Relaxed structures from a DFT study of the ligand transfer F* + SiHCl(CH3)2 → Cl* + SiHF(CH3)2, which hands Cl to a top Hf atom (originally bonded to 5 F and 3 O) on fluorinated monoclinic HfO2(-111), with 18.3 F per nm²

They can include metastable forms and reference structures, such as a clean host or a free molecule. Learned potentials proposed many of the starting structures, and made any amorphous part.

A slab (C2ClF48H7Hf36O48Si), relaxed in r2SCAN+rVV10 with the first 48 atoms held:
143
Lattice="11.8704 0 0 -4.9449 11.0328 0 0 0 27.5" pbc="T T F"
F 9.338 1.95 6.002
F 3.736 5.632 6
F -1.868 9.308 6
F 6.496 1.331 6.55
F 0.893 5.012 6.549
F 7.156 8.689 6.55
F 2.478 2.904 6.79
F 8.741 6.584 6.793
F 3.136 10.257 6.793
F -0.059 2.375 6.91
F 6.208 6.051 6.912
F 0.603 9.726 6.913
F 7.902 3.656 7.112
F 2.297 7.333 7.113
F -3.308 11.009 7.113
F 10.588 0.273 7.436
F 4.982 3.952 7.436
F -0.624 7.63 7.437
O 4.238 0.622 7.831
Hf 9.644 2.478 7.787
O -1.368 4.301 7.831
Hf 4.039 6.155 7.787
O 4.898 7.978 7.832
Hf -1.566 9.832 7.786
Hf 6.326 0.195 8.047
Hf 0.721 3.875 8.045
Hf 6.986 7.552 8.046
Hf 3.796 2.488 8.232
Hf -1.809 6.166 8.234
Hf 4.457 9.844 8.233
F 8.348 0.873 8.5
F 2.743 4.551 8.499
F -2.862 8.229 8.502
Hf 0.484 0.349 8.714
Hf 6.749 4.027 8.713
Hf 1.143 7.705 8.713
F 1.806 2.053 8.871
O 5.873 2.157 8.941
F 8.072 5.729 8.873
O 0.267 5.835 8.941
F 2.467 9.407 8.875
O 6.533 9.512 8.942
O -0.677 2.062 9.205
O 5.588 5.74 9.205
O -0.017 9.419 9.206
O 8.494 3.226 9.455
O 2.889 6.904 9.455
O -2.716 10.583 9.456
O 3.811 2.911 10.174
O -1.792 6.595 10.167
O 4.473 10.266 10.18
O 6.61 0.21 10.5
O 0.999 3.881 10.482
O 7.259 7.558 10.482
O 0.209 0.252 10.819
O 6.481 3.925 10.817
O 0.871 7.609 10.816
Hf 5.489 1.981 11.109
Hf -0.097 5.65 11.086
Hf 6.163 9.33 11.106
O 4.206 0.422 11.262
Hf -0.288 2.316 11.294
O -1.401 4.1 11.252
Hf 5.97 5.988 11.29
O 4.873 7.773 11.28
Hf 0.374 9.677 11.305
O 9.629 1.684 11.541
Hf 8.537 3.475 11.496
O 4.022 5.364 11.514
Hf 2.922 7.145 11.509
Hf -2.68 10.825 11.516
O -1.568 9.041 11.55
Hf 8.361 0.112 11.73
Hf 2.755 3.806 11.729
Hf -2.861 7.485 11.709
O 1.764 1.851 11.98
O 8.025 5.528 11.984
O 2.424 9.202 11.994
O 1.634 5.58 12.338
O -3.958 9.257 12.332
O 7.246 1.902 12.364
O -1.181 6.527 12.629
O 4.451 2.879 12.658
O 5.09 10.198 12.674
O -0.252 2.607 13.335
O 5.983 6.182 13.347
O 0.434 9.991 13.354
O 2.633 0.047 13.613
O 8.879 3.709 13.6
O 3.282 7.369 13.591
O -3.239 7.288 13.845
F 0.163 0.079 13.913
O 2.357 3.63 13.861
F 0.795 7.44 13.914
O 3.049 10.956 13.892
Hf 1.48 1.772 14.068
F 6.424 3.696 14.132
Hf 7.738 5.438 14.079
Hf 2.149 9.103 14.089
F -0.12 4.917 14.315
F 6.201 8.535 14.31
F 5.493 1.322 14.431
Hf 7.619 1.91 14.605
Hf -1.182 6.966 14.566
Hf 5.151 10.632 14.643
Hf 4.387 3.311 14.659
Hf 1.907 5.621 14.726
Hf -3.644 9.261 14.747
O 9.664 1.498 14.845
O -1.549 8.852 14.889
Hf -1.4 3.335 15.037
O 3.962 5.209 14.96
Hf 4.853 6.995 15.028
Hf -0.734 10.697 15.054
F 3.959 9.09 15.301
F 3.19 1.803 15.382
F -2.359 5.476 15.365
F 0.318 2.118 15.68
F 6.622 5.881 15.692
F 1.019 9.516 15.697
F 8.348 3.341 15.901
F 2.625 7.143 15.878
F -2.812 10.694 15.94
F 0.132 6.574 16.013
F 6.608 10.153 15.967
F 7.249 0.956 16.209
F 1.732 4.473 16.226
F 8.157 8.077 16.232
F 5.362 3.11 16.3
H 4.502 10.944 16.746
F -1.091 3.803 16.841
F 5.092 7.467 16.845
F 4.528 0.137 16.855
H 3.001 8.767 18.066
H 1.872 10.146 18.062
Si 4.193 10.912 18.239
H 7.951 2.021 18.415
H 9.707 2.267 18.498
C 2.789 9.746 18.498
C 8.886 1.617 18.804
Cl 5.915 10.162 19.06
H 2.632 9.61 19.57
H 8.843 1.627 19.896

A slab (C2ClF48H7Hf36O48Si), relaxed in r2SCAN+rVV10 with the first 48 atoms held:
143
Lattice="11.8704 0 0 -4.9449 11.0328 0 0 0 27.5" pbc="T T F"
F 9.338 1.95 6.002
F 3.736 5.632 6
F -1.868 9.308 6
F 6.496 1.331 6.55
F 0.893 5.012 6.549
F 7.156 8.689 6.55
F 2.478 2.904 6.79
F 8.741 6.584 6.793
F 3.136 10.257 6.793
F -0.059 2.375 6.91
F 6.208 6.051 6.912
F 0.603 9.726 6.913
F 7.902 3.656 7.112
F 2.297 7.333 7.113
F -3.308 11.009 7.113
F 10.588 0.273 7.436
F 4.982 3.952 7.436
F -0.624 7.63 7.437
O 4.238 0.622 7.831
Hf 9.644 2.478 7.787
O -1.368 4.301 7.831
Hf 4.039 6.155 7.787
O 4.898 7.978 7.832
Hf -1.566 9.832 7.786
Hf 6.326 0.195 8.047
Hf 0.721 3.875 8.045
Hf 6.986 7.552 8.046
Hf 3.796 2.488 8.232
Hf -1.809 6.166 8.234
Hf 4.457 9.844 8.233
F 8.348 0.873 8.5
F 2.743 4.551 8.499
F -2.862 8.229 8.502
Hf 0.484 0.349 8.714
Hf 6.749 4.027 8.713
Hf 1.143 7.705 8.713
F 1.806 2.053 8.871
O 5.873 2.157 8.941
F 8.072 5.729 8.873
O 0.267 5.835 8.941
F 2.467 9.407 8.875
O 6.533 9.512 8.942
O -0.677 2.062 9.205
O 5.588 5.74 9.205
O -0.017 9.419 9.206
O 8.494 3.226 9.455
O 2.889 6.904 9.455
O -2.716 10.583 9.456
O 3.811 2.918 10.167
O -1.794 6.591 10.182
O 4.474 10.266 10.17
O 6.6 0.2 10.471
O 0.992 3.887 10.482
O 7.27 7.559 10.496
O 0.213 0.247 10.817
O 6.477 3.931 10.815
O 0.87 7.607 10.818
Hf 5.503 1.972 11.084
Hf -0.108 5.656 11.107
Hf 6.164 9.327 11.094
O 4.207 0.421 11.252
Hf -0.293 2.314 11.293
O -1.396 4.097 11.28
Hf 5.978 5.992 11.301
O 4.87 7.776 11.266
Hf 0.369 9.668 11.293
O 9.63 1.682 11.526
Hf 8.526 3.465 11.51
O 4.031 5.364 11.54
Hf 2.926 7.149 11.513
O -1.577 9.04 11.541
Hf -2.677 10.829 11.506
Hf 8.346 0.131 11.71
Hf 2.741 3.809 11.71
Hf -2.853 7.477 11.741
O 1.755 1.856 11.979
O 8.034 5.521 11.995
O 2.424 9.207 11.983
O 7.237 1.899 12.323
O 1.645 5.584 12.337
O -3.959 9.255 12.354
O 4.429 2.855 12.631
O 5.094 10.224 12.634
O -1.18 6.53 12.679
O -0.27 2.544 13.35
O 6.02 6.259 13.349
O 0.413 9.953 13.341
O 2.65 0.069 13.593
O 8.883 3.672 13.604
O 3.298 7.403 13.615
O 2.373 3.616 13.847
O 3.031 10.989 13.849
F 0.17 0.051 13.95
F 6.421 3.736 13.93
O -3.236 7.285 13.892
F 0.821 7.44 13.916
Hf 1.487 1.767 14.081
Hf 7.755 5.426 14.084
Hf 2.152 9.129 14.075
F 5.5 1.235 14.321
F -0.072 4.876 14.316
F 6.143 8.605 14.325
Hf 4.44 3.284 14.57
Hf -1.133 6.969 14.644
Hf 5.094 10.651 14.583
Hf 7.533 1.924 14.739
Hf 1.951 5.588 14.739
Hf -3.674 9.269 14.694
O 4.039 5.162 14.919
O -1.593 8.862 14.873
O 9.609 1.488 14.979
Hf -1.405 3.307 15.028
Hf 4.87 6.995 15.049
Hf -0.748 10.682 15.013
F -2.313 5.413 15.294
F 3.255 1.815 15.38
F 3.893 9.19 15.378
F 0.347 2.145 15.692
F 6.609 5.81 15.69
F 0.983 9.462 15.682
F 8.303 3.397 15.915
F 2.787 7.036 15.933
F -2.902 10.735 15.888
F 5.757 2.887 16.02
F 0.337 6.501 15.971
F 6.363 10.295 16.052
F 7.347 0.77 16.233
F 1.85 4.413 16.232
F 7.93 8.197 16.228
F 4.479 0.09 16.833
F -1.076 3.84 16.819
H -1.755 7.234 16.76
F 5.202 7.526 16.829
Si -1.89 7.134 18.269
H -0.141 5.425 18.511
Cl 8.412 5.844 18.527
H -3.261 9.162 18.497
H -1.53 9.545 18.544
H 0.519 7.057 18.718
C -0.332 6.409 18.939
C -2.291 8.832 18.87
H -0.415 6.308 20.024
H -2.316 8.84 19.962

A slab (C2ClF48H7Hf36O48Si), relaxed in r2SCAN+rVV10 with the first 48 atoms held:
143
Lattice="11.8704 0 0 -4.9449 11.0328 0 0 0 27.5" pbc="T T F"
F 9.338 1.95 6.002
F 3.736 5.632 6
F -1.868 9.308 6
F 6.496 1.331 6.55
F 0.893 5.012 6.549
F 7.156 8.689 6.55
F 2.478 2.904 6.79
F 8.741 6.584 6.793
F 3.136 10.257 6.793
F -0.059 2.375 6.91
F 6.208 6.051 6.912
F 0.603 9.726 6.913
F 7.902 3.656 7.112
F 2.297 7.333 7.113
F -3.308 11.009 7.113
F 10.588 0.273 7.436
F 4.982 3.952 7.436
F -0.624 7.63 7.437
O 4.238 0.622 7.831
Hf 9.644 2.478 7.787
O -1.368 4.301 7.831
Hf 4.039 6.155 7.787
O 4.898 7.978 7.832
Hf -1.566 9.832 7.786
Hf 6.326 0.195 8.047
Hf 0.721 3.875 8.045
Hf 6.986 7.552 8.046
Hf 3.796 2.488 8.232
Hf -1.809 6.166 8.234
Hf 4.457 9.844 8.233
F 8.348 0.873 8.5
F 2.743 4.551 8.499
F -2.862 8.229 8.502
Hf 0.484 0.349 8.714
Hf 6.749 4.027 8.713
Hf 1.143 7.705 8.713
F 1.806 2.053 8.871
O 5.873 2.157 8.941
F 8.072 5.729 8.873
O 0.267 5.835 8.941
F 2.467 9.407 8.875
O 6.533 9.512 8.942
O -0.677 2.062 9.205
O 5.588 5.74 9.205
O -0.017 9.419 9.206
O 8.494 3.226 9.455
O 2.889 6.904 9.455
O -2.716 10.583 9.456
O 3.811 2.913 10.171
O -1.794 6.591 10.172
O 4.471 10.27 10.172
O 6.6 0.202 10.478
O 0.997 3.878 10.479
O 7.262 7.558 10.479
O 0.212 0.251 10.816
O 6.477 3.929 10.815
O 0.871 7.606 10.816
Hf 5.504 1.972 11.088
Hf -0.1 5.649 11.089
Hf 6.162 9.328 11.089
O 4.21 0.42 11.272
Hf -0.293 2.311 11.298
O -1.393 4.097 11.269
Hf 5.973 5.989 11.297
O 4.87 7.775 11.266
Hf 0.368 9.666 11.298
O 9.631 1.684 11.535
Hf 8.53 3.47 11.514
O 4.027 5.361 11.536
Hf 2.925 7.148 11.513
O -1.58 9.039 11.536
Hf -2.68 10.825 11.513
Hf 8.342 0.132 11.717
Hf 2.739 3.808 11.717
Hf -2.868 7.485 11.716
O 1.761 1.85 11.99
O 8.027 5.529 11.988
O 2.42 9.208 11.987
O 7.244 1.903 12.331
O 1.64 5.578 12.331
O -3.967 9.257 12.335
O 4.433 2.863 12.639
O -1.174 6.54 12.64
O 5.09 10.22 12.639
O 6.005 6.234 13.349
O -0.265 2.547 13.354
O 0.396 9.908 13.353
O 2.644 0.04 13.61
O 8.92 3.73 13.605
O 3.314 7.407 13.604
F 0.168 0.049 13.941
O 2.367 3.617 13.858
F 6.437 3.728 13.941
O -3.236 7.298 13.857
F 0.834 7.409 13.925
O 3.025 10.977 13.858
Hf 1.489 1.757 14.088
Hf 7.758 5.436 14.087
Hf 2.151 9.113 14.085
F 5.495 1.213 14.317
F -0.107 4.886 14.307
F 6.154 8.575 14.313
Hf 4.446 3.282 14.575
Hf -1.153 6.96 14.574
Hf 5.102 10.639 14.577
Hf -3.688 9.258 14.745
Hf 7.518 1.897 14.772
Hf 1.917 5.574 14.764
O 9.607 1.475 14.972
Hf -1.412 3.301 15.038
O 4.007 5.152 14.959
Hf 4.856 6.979 15.034
O -1.601 8.826 14.969
Hf -0.751 10.652 15.039
F 3.253 1.821 15.377
F -2.348 5.507 15.373
F 3.908 9.184 15.38
F 0.336 2.125 15.694
F 6.59 5.799 15.682
F 0.996 9.471 15.691
F 8.321 3.386 15.907
F 2.725 7.059 15.908
F -2.898 10.733 15.91
F 5.778 2.86 16.013
F 0.212 6.527 15.988
F 6.428 10.223 16.016
F 7.997 8.113 16.243
F 7.353 0.745 16.258
F 1.765 4.421 16.253
F 4.503 0.132 16.826
F -1.083 3.851 16.814
F 5.18 7.511 16.817
H -1.848 7.75 17.735
H 8.029 5.41 17.813
H -0.989 6.246 18.171
C -1.705 6.994 18.514
H 7.042 8.128 18.737
Si 8.541 6.201 18.957
H -1.273 7.501 19.379
C 7.278 7.425 19.539
H 6.353 6.926 19.831
H 7.65 7.985 20.399
Cl 8.906 4.831 20.464

A slab (ClF47Hf36O48), relaxed in r2SCAN+rVV10 with the first 48 atoms held:
132
Lattice="11.8704 0 0 -4.9449 11.0328 0 0 0 27.5" pbc="T T F"
F 9.338 1.95 6.002
F 3.736 5.632 6
F -1.868 9.308 6
F 6.496 1.331 6.55
F 0.893 5.012 6.549
F 7.156 8.689 6.55
F 2.478 2.904 6.79
F 8.741 6.584 6.793
F 3.136 10.257 6.793
F -0.059 2.375 6.91
F 6.208 6.051 6.912
F 0.603 9.726 6.913
F 7.902 3.656 7.112
F 2.297 7.333 7.113
F -3.308 11.009 7.113
F 10.588 0.273 7.436
F 4.982 3.952 7.436
F -0.624 7.63 7.437
O 4.238 0.622 7.831
Hf 9.644 2.478 7.787
O -1.368 4.301 7.831
Hf 4.039 6.155 7.787
O 4.898 7.978 7.832
Hf -1.566 9.832 7.786
Hf 6.326 0.195 8.047
Hf 0.721 3.875 8.045
Hf 6.986 7.552 8.046
Hf 3.796 2.488 8.232
Hf -1.809 6.166 8.234
Hf 4.457 9.844 8.233
F 8.348 0.873 8.5
F 2.743 4.551 8.499
F -2.862 8.229 8.502
Hf 0.484 0.349 8.714
Hf 6.749 4.027 8.713
Hf 1.143 7.705 8.713
F 1.806 2.053 8.871
O 5.873 2.157 8.941
F 8.072 5.729 8.873
O 0.267 5.835 8.941
F 2.467 9.407 8.875
O 6.533 9.512 8.942
O -0.677 2.062 9.205
O 5.588 5.74 9.205
O -0.017 9.419 9.206
O 8.494 3.226 9.455
O 2.889 6.904 9.455
O -2.716 10.583 9.456
O 3.813 2.914 10.178
O -1.793 6.595 10.169
O 4.471 10.265 10.173
O 6.607 0.211 10.492
O 1.002 3.883 10.489
O 7.26 7.555 10.477
O 0.209 0.251 10.817
O 6.48 3.925 10.819
O 0.87 7.607 10.817
Hf 5.49 1.982 11.111
Hf -0.097 5.65 11.089
Hf 6.166 9.325 11.09
O 4.206 0.42 11.25
Hf -0.286 2.315 11.298
O -1.399 4.101 11.258
Hf 5.968 5.986 11.295
O 4.872 7.772 11.271
Hf 0.37 9.675 11.304
O 9.629 1.684 11.536
Hf 8.536 3.474 11.501
O 4.022 5.362 11.529
Hf 2.922 7.15 11.514
Hf -2.68 10.827 11.512
O -1.571 9.038 11.554
Hf 8.349 0.119 11.712
Hf 2.754 3.801 11.738
Hf -2.867 7.485 11.712
O 1.769 1.847 11.981
O 8.024 5.529 11.99
O 2.411 9.207 11.999
O 1.638 5.582 12.345
O -3.966 9.255 12.329
O 7.247 1.905 12.367
O -1.189 6.532 12.631
O 5.092 10.203 12.643
O 4.455 2.856 12.673
O -0.236 2.6 13.333
O 5.987 6.192 13.352
O 0.426 10.004 13.357
O 2.642 0.046 13.596
O 8.877 3.702 13.602
O 3.293 7.406 13.592
F 0.159 0.06 13.934
O 2.361 3.621 13.869
O -3.25 7.294 13.857
F 0.793 7.446 13.893
O 3.041 10.967 13.858
Hf 1.485 1.758 14.078
F 6.43 3.69 14.129
Hf 7.737 5.437 14.087
Hf 2.139 9.11 14.109
F -0.12 4.919 14.299
F 6.168 8.564 14.312
F 5.561 1.308 14.512
Hf 7.645 1.914 14.639
Hf -1.182 6.986 14.562
Hf 5.104 10.639 14.582
Hf 4.401 3.318 14.665
Hf 1.902 5.617 14.727
Hf -3.688 9.27 14.746
O 9.689 1.514 14.809
O 3.959 5.214 14.948
O -1.609 8.862 14.923
Hf -1.382 3.348 15.041
Hf 4.844 7.004 15.043
Hf -0.754 10.687 15.04
F 3.934 9.138 15.347
F 3.223 1.79 15.367
F -2.346 5.492 15.357
F 0.333 2.147 15.683
F 6.616 5.881 15.694
F 0.932 9.43 15.683
F 8.348 3.383 15.889
F 2.627 7.145 15.865
F -2.932 10.761 15.893
F 0.137 6.57 15.994
F 6.418 10.224 16.02
F 1.731 4.475 16.227
F 8.038 8.135 16.25
F 5.384 3.124 16.303
Cl 7.556 0.679 16.685
F -1.091 3.817 16.84
F 4.436 0.076 16.858
F 5.085 7.456 16.855
